Relaxed structures from a DFT study of gaseous SiMeF2; name: difluoro(methyl)silicon

They can include metastable forms and fragments. An ion may have rearranged or come apart. Learned potentials proposed many of the starting structures.

The neutral form of SiMeF2 (1 C, 2 F, 3 H and 1 Si atoms, doublet), relaxed in ωB97X-D3(BJ):
7
pbc="F F F"
Si -0.401 0.652 0.797
C 0.575 -0.511 -0.285
H 1.569 -0.106 -0.485
H 0.042 -0.635 -1.233
H 0.678 -1.486 0.196
F -1.873 0.048 0.997
F -0.592 2.039 0.013

The cation of SiMeF2 (1 C, 2 F, 3 H and 1 Si atoms, charge +1, singlet), relaxed in ωB97X-D3(BJ):
7
pbc="F F F"
Si -0.514 0.587 0.533
C 0.484 -0.524 -0.477
H 1.416 -0.034 -0.766
H -0.093 -0.784 -1.374
H 0.677 -1.443 0.085
F -1.727 0.103 1.346
F -0.245 2.097 0.653

The anion of SiMeF2 (1 C, 2 F, 3 H and 1 Si atoms, charge -1, singlet), relaxed in ωB97X-D3(BJ):
7
pbc="F F F"
Si -0.34 0.685 0.997
C 0.564 -0.479 -0.262
H 1.562 -0.086 -0.495
H -0.008 -0.565 -1.196
H 0.689 -1.482 0.167
F -1.864 -0.035 0.866
F -0.603 1.962 -0.077
